Relaxed structures: P63cm GdInO3(10-10) on F-43m BP(100)

1 cell of GdInO3(10-10) on 8 of BP(100), with [1-210] along [01-1]; the film is strained by +4.1% and +1.2% in the plane and −2.1% along its normal. The learned potential PET-MAD placed the film on the substrate, for up to three pairs of terminations. DFT then relaxed up to 6 Å on each side of the interface, with the rest of the substrate held and the rest of the film rigid, and the same atoms of each slab alone.

The strained slab of P63cm GdInO3(10-10) alone (24 Gd, 24 In and 72 O atoms), relaxed in r2SCAN+rVV10:
120
Lattice="0 6.4021 0 -12.8041 0 0 0 0 33.6" pbc="T T F"
O -9.437 0.166 6.984
O -5.58 1.771 6.971
O -11.983 4.639 6.973
O -3.034 6.243 6.989
In -3.533 1.865 7.146
In -9.936 4.545 7.147
Gd -7.077 0.06 7.176
O -1.486 2.147 7.154
O -7.889 4.264 7.154
Gd -0.674 6.35 7.179
O -12.162 0.926 8.72
In -9.991 1.127 8.724
Gd -6.496 3.205 8.689
Gd -0.095 3.205 8.692
In -3.587 5.281 8.728
O -5.758 5.483 8.715
O -7.783 1.284 8.844
O -10.386 3.19 8.783
O -3.983 3.218 8.784
O -1.379 5.128 8.85
O -1.418 2.196 10.411
O -7.819 4.211 10.412
O -3.262 0.002 10.525
O -9.671 6.401 10.518
Gd -0.562 0.014 10.596
In -3.577 2.119 10.563
In -9.979 4.283 10.564
Gd -6.966 6.395 10.589
O -5.702 2.047 10.702
O -12.103 4.365 10.703
O -12.117 1.181 12.196
O -5.719 5.279 12.194
In -9.973 1.062 12.33
O -9.646 3.165 12.333
Gd -6.964 3.199 12.33
O -3.243 3.232 12.332
Gd -0.56 3.212 12.332
In -3.57 5.332 12.333
O -7.805 0.981 12.467
O -1.397 5.389 12.465
Gd -6.506 0.015 14.118
O -3.957 0.039 14.12
Gd -0.107 0.012 14.119
O -1.407 1.954 14.119
In -3.574 2.134 14.119
O -5.713 2.314 14.121
O -12.126 4.14 14.118
In -9.977 4.264 14.118
O -7.8 4.411 14.119
O -10.362 6.375 14.118
O -7.805 0.982 15.77
O -1.397 5.388 15.774
In -9.973 1.062 15.907
O -9.65 3.166 15.905
Gd -6.964 3.199 15.907
O -3.244 3.231 15.907
Gd -0.559 3.213 15.907
In -3.57 5.332 15.906
O -12.117 1.18 16.041
O -5.718 5.281 16.047
O -5.719 2.078 17.556
O -12.117 4.382 17.559
O -3.243 0.031 17.694
Gd -0.56 0.011 17.695
In -3.57 2.131 17.696
In -9.973 4.263 17.692
O -9.646 6.366 17.695
Gd -6.964 6.4 17.692
O -1.397 2.188 17.827
O -7.805 4.182 17.829
O -12.126 0.939 19.48
In -9.977 1.063 19.481
O -7.8 1.21 19.481
O -10.362 3.174 19.48
Gd -6.506 3.216 19.481
O -3.957 3.24 19.482
Gd -0.107 3.213 19.482
O -1.407 5.155 19.482
In -3.574 5.335 19.482
O -5.713 5.515 19.483
O -1.397 2.187 21.136
O -7.805 4.183 21.132
O -3.244 0.03 21.27
Gd -0.559 0.012 21.27
In -3.57 2.131 21.268
In -9.973 4.263 21.269
O -9.65 6.367 21.267
Gd -6.964 6.4 21.269
O -5.718 2.079 21.409
O -12.117 4.381 21.404
O -12.118 1.152 22.876
O -5.718 5.261 22.874
In -9.984 1.087 23.016
Gd -6.944 3.199 22.974
Gd -0.54 3.211 22.971
In -3.582 5.314 23.018
O -9.706 3.194 23.073
O -3.292 3.21 23.067
O -7.809 1.025 23.15
O -1.408 5.384 23.155
O -1.374 1.929 24.691
O -7.778 4.484 24.697
O -3.995 0.011 24.79
In -3.594 2.066 24.847
O -5.769 2.263 24.842
O -12.174 4.149 24.84
O -10.398 6.398 24.792
Gd -6.522 0.006 24.865
Gd -0.12 0.005 24.863
In -9.998 4.342 24.851
Gd -0.685 3.151 26.335
Gd -7.086 3.259 26.338
O -7.9 1.08 26.385
In -9.948 1.376 26.406
In -3.546 5.033 26.405
O -1.498 5.331 26.386
O -12.003 1.473 26.574
O -3.021 3.013 26.588
O -9.423 3.397 26.593
O -5.6 4.94 26.574

The interface (80 B, 24 Gd, 24 In, 72 O and 80 P atoms), relaxed in r2SCAN+rVV10:
280
Lattice="0 6.4021 0 -12.8041 0 0 0 0 56" pbc="T T F"
B -9.609 3.197 6.696
B -3.207 3.197 6.696
B -6.408 6.398 6.696
B -0.006 6.398 6.696
P -9.601 1.452 6.973
P -3.199 1.452 6.973
P -6.403 1.741 6.97
P -0.001 1.741 6.97
P -12.802 4.653 6.973
P -6.4 4.653 6.973
P -9.604 4.942 6.97
P -3.202 4.942 6.97
B -11.204 1.599 8.166
B -8 1.602 8.169
B -4.802 1.599 8.166
B -1.598 1.602 8.169
B -11.201 4.803 8.169
B -8.003 4.8 8.166
B -4.799 4.803 8.169
B -1.601 4.8 8.166
P -11.199 0 9.312
P -8.004 0 9.311
P -4.797 0 9.312
P -1.602 0 9.311
P -11.205 3.201 9.311
P -7.998 3.201 9.312
P -4.803 3.201 9.311
P -1.596 3.201 9.312
B -9.602 0.001 10.437
B -6.402 0 10.436
B -3.2 0.001 10.437
B 0 0 10.436
B -12.803 3.202 10.437
B -9.603 3.201 10.436
B -6.401 3.202 10.437
B -3.201 3.201 10.436
P -9.603 1.601 11.567
P -6.402 1.601 11.567
P -3.201 1.601 11.567
P 0 1.601 11.567
P -9.603 4.802 11.567
P -6.402 4.802 11.567
P -3.201 4.802 11.567
P 0 4.802 11.567
B -11.204 1.601 12.699
B -8.003 1.601 12.699
B -4.802 1.601 12.699
B -1.601 1.601 12.699
B -11.204 4.802 12.699
B -8.003 4.802 12.699
B -4.802 4.802 12.699
B -1.601 4.802 12.699
P -11.204 0 13.831
P -8.003 0 13.831
P -4.802 0 13.831
P -1.601 0 13.831
P -11.204 3.201 13.831
P -8.003 3.201 13.831
P -4.802 3.201 13.831
P -1.601 3.201 13.831
B -9.603 0 14.962
B -6.402 0 14.962
B -3.201 0 14.962
B 0 0 14.962
B -9.603 3.201 14.962
B -6.402 3.201 14.962
B -3.201 3.201 14.962
B 0 3.201 14.962
P -9.603 1.601 16.094
P -6.402 1.601 16.094
P -3.201 1.601 16.094
P 0 1.601 16.094
P -9.603 4.802 16.094
P -6.402 4.802 16.094
P -3.201 4.802 16.094
P 0 4.802 16.094
B -11.204 1.601 17.226
B -8.003 1.601 17.226
B -4.802 1.601 17.226
B -1.601 1.601 17.226
B -11.204 4.802 17.226
B -8.003 4.802 17.226
B -4.802 4.802 17.226
B -1.601 4.802 17.226
P -11.204 0 18.358
P -8.003 0 18.358
P -4.802 0 18.358
P -1.601 0 18.358
P -11.204 3.201 18.358
P -8.003 3.201 18.358
P -4.802 3.201 18.358
P -1.601 3.201 18.358
B -9.603 0 19.489
B -6.402 0 19.489
B -3.201 0 19.489
B 0 0 19.489
B -9.603 3.201 19.489
B -6.402 3.201 19.489
B -3.201 3.201 19.489
B 0 3.201 19.489
P -9.603 1.601 20.621
P -6.402 1.601 20.621
P -3.201 1.601 20.621
P 0 1.601 20.621
P -9.603 4.802 20.621
P -6.402 4.802 20.621
P -3.201 4.802 20.621
P 0 4.802 20.621
B -11.204 1.601 21.753
B -8.003 1.601 21.753
B -4.802 1.601 21.753
B -1.601 1.601 21.753
B -11.204 4.802 21.753
B -8.003 4.802 21.753
B -4.802 4.802 21.753
B -1.601 4.802 21.753
P -7.997 0 22.897
P -4.797 0.001 22.877
P -1.596 0 22.898
P -11.208 3.2 22.878
P -8.007 3.199 22.893
P -4.806 3.202 22.878
P -1.605 3.203 22.893
P -11.199 6.401 22.877
B -6.375 0.003 24.02
B -3.215 0.011 24.022
B -12.798 3.2 24.016
B -9.624 3.19 24.02
B -6.396 3.203 24.017
B -3.222 3.213 24.02
B -12.777 6.4 24.02
B -9.617 6.391 24.022
P -12.782 1.601 25.148
P -6.38 4.801 25.149
P -9.622 1.585 25.157
P -6.386 1.606 25.151
P -3.223 1.617 25.153
P -12.788 4.796 25.151
P -9.625 4.786 25.152
P -3.219 4.817 25.157
B -8.001 1.581 26.23
B -1.594 1.614 26.226
B -7.996 4.789 26.226
B -1.598 4.821 26.23
B -11.213 1.594 26.349
B -4.811 1.676 26.337
B -11.213 4.727 26.337
B -4.811 4.809 26.349
P -8.01 3.174 27.324
P -1.607 3.229 27.323
P -4.791 0.045 27.45
P -1.593 0.016 27.355
P -11.193 6.357 27.45
P -7.996 6.387 27.355
P -11.089 3.172 27.592
P -4.688 3.231 27.592
B -3.174 0.312 28.347
B -0.017 2.872 28.314
B -6.42 3.532 28.314
B -9.576 6.091 28.348
In -6.44 0.276 29.396
In -0.037 6.129 29.396
O -3.195 0.892 29.547
O -0.243 2.178 29.476
O -6.646 4.227 29.476
O -9.597 5.512 29.548
Gd -2.562 3.111 29.925
Gd -8.965 3.293 29.926
O -7.889 1.409 30.322
O -1.486 4.995 30.322
O -12.03 0.075 31.428
O -10.376 2.342 31.394
O -3.974 4.064 31.391
O -5.629 6.329 31.429
Gd -9.451 0.167 31.6
In -12.492 2.143 31.594
In -6.093 4.261 31.593
Gd -3.048 6.237 31.598
O -1.798 1.982 31.793
O -8.204 4.42 31.795
In -6.122 1.02 33.232
O -8.255 1.196 33.242
O -1.852 5.215 33.241
In -12.523 5.382 33.232
O -5.756 3.123 33.34
O -12.151 3.278 33.345
O -3.955 0.94 33.438
Gd -3.128 3.129 33.391
Gd -9.535 3.277 33.397
O -10.359 5.465 33.436
Gd -9.045 0.007 35.113
Gd -2.64 0.01 35.112
O -0.091 0.034 35.114
O -10.345 1.949 35.113
In -12.512 2.129 35.113
O -1.847 2.309 35.115
O -8.26 4.135 35.112
In -6.111 4.259 35.112
O -3.934 4.406 35.113
O -6.496 6.37 35.112
O -3.939 0.977 36.764
O -10.335 5.383 36.768
In -6.107 1.057 36.901
O -12.182 3.226 36.901
Gd -9.498 3.208 36.901
O -5.784 3.16 36.899
Gd -3.098 3.194 36.901
In -12.508 5.327 36.9
O -8.251 1.175 37.035
O -1.852 5.275 37.041
O -1.853 2.073 38.55
O -8.251 4.377 38.553
O -12.181 0.026 38.688
Gd -9.499 0.006 38.689
In -12.508 2.126 38.69
In -6.107 4.258 38.686
O -5.78 6.361 38.689
Gd -3.098 6.395 38.686
O -10.335 2.183 38.821
O -3.939 4.177 38.823
O -8.26 0.934 40.474
In -6.111 1.058 40.475
O -3.934 1.205 40.475
Gd -9.045 3.208 40.476
O -6.496 3.169 40.474
Gd -2.64 3.211 40.475
O -0.091 3.235 40.476
O -10.345 5.15 40.476
In -12.512 5.33 40.475
O -1.847 5.51 40.477
O -10.335 2.182 42.13
O -3.939 4.178 42.126
O -12.182 0.025 42.264
Gd -9.498 0.006 42.264
In -12.508 2.126 42.262
In -6.107 4.258 42.263
O -5.784 6.362 42.261
Gd -3.098 6.395 42.263
O -1.852 2.074 42.403
O -8.251 4.376 42.398
O -8.251 1.176 43.915
O -1.853 5.274 43.913
In -6.107 1.057 44.049
Gd -3.098 3.194 44.049
O -12.181 3.227 44.05
Gd -9.499 3.207 44.051
O -5.78 3.16 44.051
In -12.508 5.327 44.052
O -3.939 0.976 44.185
O -10.335 5.384 44.183
Gd -2.622 0.018 45.766
O -10.341 1.967 45.829
In -12.513 2.099 45.79
O -1.847 2.283 45.78
O -8.25 4.117 45.782
In -6.111 4.292 45.789
O -3.938 4.427 45.829
Gd -9.025 6.383 45.763
O -6.515 6.395 45.849
O -0.107 6.399 45.85
O -3.937 1.056 47.36
O -10.337 5.343 47.356
In -6.164 1.143 47.631
O -12.275 3.199 47.556
Gd -9.483 3.195 47.638
O -5.878 3.198 47.557
Gd -3.082 3.203 47.639
In -12.565 5.252 47.633
O -8.332 1.146 47.734
O -1.929 5.25 47.737
Gd -9.667 6.397 49.109
Gd -3.265 6.4 49.111
In -12.543 1.824 49.186
O -1.79 1.772 49.17
O -8.194 4.625 49.173
In -6.141 4.571 49.187
O -5.607 0.192 49.368
O -10.486 2.088 49.363
O -4.084 4.307 49.364
O -12.007 6.202 49.37

The strained slab of P63cm GdInO3(10-10) alone (24 Gd, 24 In and 72 O atoms), relaxed in r2SCAN+rVV10:
120
Lattice="0 6.4021 0 -12.8041 0 0 0 0 33.6" pbc="T T F"
O -4.012 1.452 7.015
O -0.186 3.038 6.992
O -6.591 3.373 6.991
O -10.413 4.958 7.016
O -8.102 1.034 7.136
In -6.064 1.353 7.146
In -12.465 5.058 7.145
O -1.701 5.374 7.132
Gd -8.914 3.233 7.2
Gd -2.51 3.175 7.197
O -10.291 2.205 8.609
O -3.889 4.204 8.604
Gd -9.51 0.008 8.687
In -12.48 2.062 8.733
In -6.08 4.347 8.732
Gd -3.106 6.4 8.684
O -12.09 0.005 8.782
O -5.687 0.001 8.783
O -1.854 2.011 8.96
O -8.26 4.395 8.966
O -8.238 1.171 10.413
O -1.836 5.244 10.41
O -12.151 3.2 10.521
O -5.754 3.206 10.515
In -6.109 1.087 10.559
Gd -9.541 3.219 10.589
Gd -3.133 3.191 10.582
In -12.512 5.319 10.559
O -3.953 1.002 10.697
O -10.358 5.407 10.695
Gd -9.045 0.009 12.33
Gd -2.64 0.011 12.329
O -0.091 0.036 12.331
O -10.345 1.95 12.33
In -12.512 2.131 12.33
O -1.847 2.311 12.332
O -8.26 4.136 12.329
In -6.112 4.26 12.329
O -3.934 4.408 12.33
O -6.496 6.371 12.329
O -3.94 0.979 13.981
O -10.336 5.385 13.985
In -6.107 1.058 14.118
O -12.182 3.228 14.118
Gd -9.498 3.209 14.118
O -5.784 3.162 14.116
Gd -3.098 3.195 14.118
In -12.508 5.328 14.117
O -8.252 1.177 14.252
O -1.853 5.277 14.258
O -1.854 2.075 15.767
O -8.252 4.379 15.77
O -12.181 0.028 15.905
Gd -9.499 0.008 15.906
In -12.509 2.128 15.907
In -6.107 4.26 15.903
O -5.781 6.363 15.906
Gd -3.099 6.397 15.903
O -10.335 2.185 16.038
O -3.939 4.179 16.04
O -8.26 0.935 17.691
In -6.112 1.059 17.692
O -3.934 1.207 17.692
Gd -9.045 3.21 17.693
O -6.496 3.17 17.691
Gd -2.64 3.212 17.692
O -0.091 3.237 17.693
O -10.345 5.152 17.693
In -12.512 5.332 17.692
O -1.847 5.511 17.694
O -10.336 2.184 19.347
O -3.94 4.18 19.343
O -12.182 0.027 19.481
Gd -9.498 0.008 19.481
In -12.508 2.127 19.479
In -6.107 4.259 19.48
O -5.784 6.363 19.478
Gd -3.098 6.396 19.48
O -1.853 2.076 19.62
O -8.252 4.378 19.615
O -8.252 1.178 21.132
O -1.854 5.276 21.13
In -6.107 1.059 21.266
O -12.181 3.228 21.267
Gd -9.499 3.209 21.268
O -5.781 3.162 21.268
Gd -3.099 3.196 21.266
In -12.509 5.329 21.269
O -3.939 0.978 21.402
O -10.335 5.386 21.401
Gd -2.622 0.019 22.983
O -10.341 1.969 23.046
In -12.514 2.101 23.007
O -1.847 2.284 22.997
O -8.25 4.119 22.999
In -6.112 4.294 23.006
O -3.938 4.428 23.046
Gd -9.025 6.385 22.98
O -6.516 6.396 23.066
O -0.107 6.401 23.067
O -3.938 1.058 24.577
O -10.337 5.345 24.573
In -6.164 1.145 24.848
O -12.276 3.201 24.773
O -5.878 3.199 24.774
Gd -9.483 3.196 24.855
Gd -3.082 3.205 24.856
In -12.565 5.253 24.85
O -8.332 1.147 24.951
O -1.929 5.252 24.954
Gd -3.265 0 26.328
Gd -9.668 6.399 26.326
In -12.543 1.826 26.403
O -1.79 1.773 26.387
O -8.194 4.627 26.39
In -6.142 4.572 26.404
O -5.607 0.193 26.585
O -10.486 2.09 26.58
O -4.084 4.309 26.581
O -12.007 6.204 26.587

The interface (80 B, 24 Gd, 24 In, 72 O and 80 P atoms), relaxed in r2SCAN+rVV10:
280
Lattice="0 6.4021 0 -12.8041 0 0 0 0 56" pbc="T T F"
B -9.609 3.197 6.701
B -3.207 3.197 6.701
B -6.408 6.398 6.701
B -0.006 6.398 6.701
P -9.601 1.452 6.979
P -3.199 1.452 6.979
P -6.403 1.741 6.976
P -0.001 1.741 6.976
P -12.802 4.653 6.979
P -6.4 4.653 6.979
P -9.604 4.942 6.976
P -3.202 4.942 6.976
B -11.204 1.599 8.172
B -8 1.602 8.175
B -4.802 1.599 8.172
B -1.598 1.602 8.175
B -11.201 4.803 8.175
B -8.003 4.8 8.172
B -4.799 4.803 8.175
B -1.601 4.8 8.172
P -11.199 0 9.318
P -8.004 0 9.316
P -4.797 0 9.318
P -1.602 0 9.316
P -11.205 3.201 9.316
P -7.998 3.201 9.318
P -4.803 3.201 9.316
P -1.596 3.201 9.318
B -9.602 0.001 10.443
B -6.402 0 10.442
B -3.2 0.001 10.443
B 0 0 10.442
B -12.803 3.202 10.443
B -9.603 3.201 10.442
B -6.401 3.202 10.443
B -3.201 3.201 10.442
P -9.603 1.601 11.573
P -6.402 1.601 11.573
P -3.201 1.601 11.573
P 0 1.601 11.573
P -9.603 4.802 11.573
P -6.402 4.802 11.573
P -3.201 4.802 11.573
P 0 4.802 11.573
B -11.204 1.601 12.705
B -8.003 1.601 12.705
B -4.802 1.601 12.705
B -1.601 1.601 12.705
B -11.204 4.802 12.705
B -8.003 4.802 12.705
B -4.802 4.802 12.705
B -1.601 4.802 12.705
P -11.204 0 13.837
P -8.003 0 13.837
P -4.802 0 13.837
P -1.601 0 13.837
P -11.204 3.201 13.837
P -8.003 3.201 13.837
P -4.802 3.201 13.837
P -1.601 3.201 13.837
B -9.603 0 14.968
B -6.402 0 14.968
B -3.201 0 14.968
B 0 0 14.968
B -9.603 3.201 14.968
B -6.402 3.201 14.968
B -3.201 3.201 14.968
B 0 3.201 14.968
P -9.603 1.601 16.1
P -6.402 1.601 16.1
P -3.201 1.601 16.1
P 0 1.601 16.1
P -9.603 4.802 16.1
P -6.402 4.802 16.1
P -3.201 4.802 16.1
P 0 4.802 16.1
B -11.204 1.601 17.232
B -8.003 1.601 17.232
B -4.802 1.601 17.232
B -1.601 1.601 17.232
B -11.204 4.802 17.232
B -8.003 4.802 17.232
B -4.802 4.802 17.232
B -1.601 4.802 17.232
P -11.204 0 18.364
P -8.003 0 18.364
P -4.802 0 18.364
P -1.601 0 18.364
P -11.204 3.201 18.364
P -8.003 3.201 18.364
P -4.802 3.201 18.364
P -1.601 3.201 18.364
B -9.603 0 19.495
B -6.402 0 19.495
B -3.201 0 19.495
B 0 0 19.495
B -9.603 3.201 19.495
B -6.402 3.201 19.495
B -3.201 3.201 19.495
B 0 3.201 19.495
P -9.603 1.601 20.627
P -6.402 1.601 20.627
P -3.201 1.601 20.627
P 0 1.601 20.627
P -9.603 4.802 20.627
P -6.402 4.802 20.627
P -3.201 4.802 20.627
P 0 4.802 20.627
B -11.204 1.601 21.759
B -8.003 1.601 21.759
B -4.802 1.601 21.759
B -1.601 1.601 21.759
B -11.204 4.802 21.759
B -8.003 4.802 21.759
B -4.802 4.802 21.759
B -1.601 4.802 21.759
P -11.199 3.204 22.89
P -8.003 3.204 22.9
P -4.805 3.201 22.888
P -1.6 3.201 22.89
P -11.206 6.399 22.885
P -8.002 6.399 22.896
P -4.802 6.4 22.89
P -1.603 6.401 22.895
B -9.613 0.001 24.017
B -12.792 3.201 24.02
B -9.606 3.211 24.036
B -6.4 3.197 24.035
B -3.208 3.195 24.011
B -12.798 6.399 24.024
B -6.397 6.394 24.032
B -3.209 6.399 24.026
P -12.801 1.604 25.148
P -9.613 1.594 25.144
P -3.206 1.605 25.149
P -3.206 4.785 25.142
P -6.394 1.593 25.163
P -9.611 4.825 25.177
P -6.392 4.796 25.181
P 0.001 4.795 25.159
B -11.193 1.582 26.291
B -8.024 1.567 26.257
B -4.793 1.583 26.306
B -1.6 1.599 26.258
B -11.205 4.84 26.326
B -8.01 4.839 26.305
B -4.773 4.781 26.32
B -1.616 4.775 26.264
P -1.54 6.396 27.349
P -11.274 3.187 27.409
P -8.043 3.167 27.357
P -1.674 3.17 27.427
P -4.809 6.394 27.449
P -11.275 0.053 27.518
P -7.933 0.052 27.494
P -4.817 3.162 27.484
B -6.481 3.451 28.323
B -3.135 6.048 28.332
B -0.064 3.459 28.359
B -9.597 6.265 28.415
In -9.648 3.561 29.336
O -6.642 4.056 29.5
O -3.048 5.363 29.49
In -3.314 2.67 29.574
O -12.748 4.04 29.554
O -9.588 5.768 29.702
Gd -6.193 6.319 29.923
Gd -0.305 6.341 29.883
O -1.61 1.603 30.185
O -4.993 1.675 30.434
O -11.753 1.076 31.334
O -9.257 3.029 31.319
O -7.518 0.834 31.526
In -9.639 0.878 31.471
Gd -6.503 3.044 31.585
Gd -0.483 3.042 31.595
O -5.325 5.115 31.597
In -3.198 5.401 31.621
O -2.912 3.345 31.66
O -1.073 5.362 31.764
O -11.8 3.971 33.245
In -9.668 4.101 33.226
In -3.296 2.087 33.289
O -7.523 4.294 33.274
O -10.037 6.241 33.291
O -3.665 0.013 33.394
O -1.127 1.818 33.374
O -5.438 2.18 33.381
Gd -12.554 6.29 33.371
Gd -6.193 6.298 33.386
O -7.515 0.879 34.97
O -1.107 5.285 34.974
In -9.682 0.959 35.107
O -9.359 3.063 35.105
Gd -6.673 3.096 35.107
O -2.953 3.128 35.107
Gd -0.269 3.11 35.108
In -3.279 5.229 35.106
O -11.827 1.077 35.242
O -5.428 5.178 35.247
O -5.429 1.975 36.757
O -11.827 4.279 36.759
In -3.28 2.029 36.896
In -9.682 4.16 36.893
O -9.356 6.263 36.895
Gd -6.674 6.297 36.893
O -2.952 6.33 36.894
Gd -0.27 6.311 36.895
O -1.107 2.086 37.027
O -7.515 4.08 37.029
O -11.835 0.836 38.681
In -9.687 0.96 38.681
O -7.509 1.107 38.682
Gd -12.62 3.11 38.682
O -10.072 3.071 38.681
Gd -6.215 3.113 38.681
O -3.666 3.137 38.682
O -1.116 5.052 38.682
In -3.283 5.232 38.682
O -5.422 5.412 38.683
O -1.107 2.084 40.337
O -7.515 4.08 40.332
In -3.279 2.028 40.468
In -9.682 4.16 40.47
O -9.359 6.264 40.468
Gd -6.673 6.297 40.469
O -2.953 6.33 40.47
Gd -0.269 6.311 40.47
O -5.428 1.977 40.609
O -11.827 4.279 40.604
O -11.827 1.078 42.121
O -5.429 5.176 42.119
In -9.682 0.96 42.255
O -9.356 3.062 42.258
Gd -6.674 3.096 42.255
O -2.952 3.129 42.257
Gd -0.27 3.11 42.258
In -3.28 5.229 42.258
O -7.515 0.879 42.392
O -1.107 5.287 42.39
O -1.116 1.851 44.045
In -3.283 2.031 44.044
O -5.422 2.211 44.046
O -11.835 4.037 44.043
In -9.687 4.161 44.044
O -7.509 4.308 44.044
Gd -12.62 6.311 44.044
O -10.072 6.272 44.043
Gd -6.215 6.314 44.044
O -3.666 6.338 44.045
O -7.507 0.908 45.656
O -1.106 5.302 45.661
In -9.674 0.992 45.791
O -9.335 3.099 45.847
Gd -6.694 3.09 45.757
O -2.925 3.11 45.841
Gd -0.296 3.119 45.753
In -3.271 5.215 45.794
O -11.817 1.067 45.925
O -5.415 5.151 45.929
O -5.428 1.911 47.366
O -11.832 4.296 47.363
In -3.237 1.953 47.616
In -9.64 4.258 47.618
O -9.255 6.308 47.561
Gd -6.657 6.302 47.64
O -2.852 6.307 47.562
Gd -0.257 6.308 47.642
O -1.045 2.089 47.71
O -7.447 4.122 47.714
Gd -12.477 3.126 49.088
Gd -6.072 3.084 49.09
O -11.667 0.954 49.176
In -9.624 1.284 49.177
In -3.223 4.928 49.175
O -5.265 5.256 49.177
O -7.568 1.383 49.304
O -1.167 4.83 49.3
O -3.775 2.912 49.359
O -10.182 3.3 49.36

The strained slab of P63cm GdInO3(10-10) alone (24 Gd, 24 In and 72 O atoms), relaxed in r2SCAN+rVV10:
120
Lattice="0 6.4021 0 -12.8041 0 0 0 0 33.6" pbc="T T F"
O -9.138 0.033 6.995
O -5.312 1.623 7.018
O -11.714 4.513 7.019
O -2.733 6.102 6.994
In -3.26 1.719 7.142
O -1.221 2.037 7.136
O -7.623 4.099 7.134
In -9.662 4.415 7.142
Gd -0.407 6.244 7.203
Gd -6.811 6.294 7.201
O -11.839 0.873 8.613
O -5.436 5.263 8.608
In -9.645 1.008 8.738
Gd -12.618 3.065 8.684
Gd -6.216 3.072 8.681
In -3.241 5.126 8.736
O -10.023 3.065 8.778
O -3.621 3.069 8.779
O -7.465 1.053 8.96
O -1.061 5.086 8.963
O -7.487 4.243 10.45
O -1.086 1.891 10.452
O -10.021 6.271 10.52
O -3.612 6.261 10.52
In -3.215 1.978 10.557
In -9.618 4.153 10.556
Gd -12.575 6.235 10.601
Gd -6.172 6.306 10.595
O -5.367 2.094 10.675
O -11.769 4.045 10.673
O -7.517 0.847 12.195
O -1.109 5.253 12.2
In -9.684 0.926 12.332
O -9.362 3.03 12.331
Gd -6.676 3.063 12.332
O -2.956 3.096 12.333
Gd -0.272 3.077 12.333
In -3.282 5.196 12.331
O -11.829 1.045 12.467
O -5.43 5.145 12.472
O -5.431 1.943 13.982
O -11.829 4.247 13.984
In -3.282 1.996 14.121
In -9.685 4.128 14.118
O -9.358 6.231 14.121
Gd -6.676 6.265 14.118
O -2.955 6.298 14.12
Gd -0.273 6.278 14.12
O -1.109 2.053 14.253
O -7.517 4.047 14.255
O -11.838 0.803 15.906
In -9.689 0.927 15.906
O -7.512 1.075 15.907
O -10.074 3.038 15.906
Gd -12.623 3.078 15.907
Gd -6.218 3.08 15.906
O -3.669 3.105 15.908
O -1.119 5.019 15.907
In -3.286 5.2 15.907
O -5.425 5.38 15.909
O -1.109 2.052 17.562
O -7.517 4.048 17.558
In -3.282 1.995 17.694
In -9.684 4.127 17.695
O -9.362 6.231 17.693
Gd -6.676 6.264 17.695
O -2.956 6.297 17.695
Gd -0.272 6.278 17.695
O -5.43 1.944 17.835
O -11.829 4.246 17.829
O -11.829 1.046 19.347
O -5.431 5.144 19.344
In -9.685 0.927 19.48
O -9.358 3.03 19.483
Gd -6.676 3.064 19.48
O -2.955 3.096 19.482
Gd -0.273 3.077 19.483
In -3.282 5.197 19.484
O -7.517 0.846 19.617
O -1.109 5.254 19.615
O -1.119 1.818 21.27
In -3.286 1.999 21.27
O -5.425 2.179 21.271
O -11.838 4.005 21.268
In -9.689 4.128 21.269
O -7.512 4.276 21.269
O -10.074 6.239 21.268
Gd -12.623 6.279 21.27
Gd -6.218 6.282 21.269
O -3.669 6.306 21.27
O -7.51 0.875 22.881
O -1.108 5.269 22.886
In -9.676 0.96 23.017
Gd -6.697 3.058 22.983
Gd -0.299 3.086 22.978
In -3.273 5.183 23.019
O -9.338 3.066 23.072
O -2.927 3.077 23.066
O -11.82 1.035 23.15
O -5.418 5.119 23.154
O -5.431 1.878 24.592
O -11.835 4.264 24.589
In -3.239 1.921 24.841
In -9.643 4.226 24.843
O -9.257 6.275 24.786
O -2.854 6.274 24.788
O -1.047 2.057 24.935
O -7.45 4.089 24.94
Gd -6.66 6.27 24.865
Gd -0.259 6.276 24.867
Gd -12.479 3.093 26.314
Gd -6.074 3.051 26.315
O -11.67 0.921 26.402
In -9.627 1.251 26.402
In -3.225 4.895 26.401
O -5.267 5.224 26.402
O -7.571 1.351 26.529
O -1.169 4.797 26.526
O -3.777 2.879 26.584
O -10.184 3.267 26.585
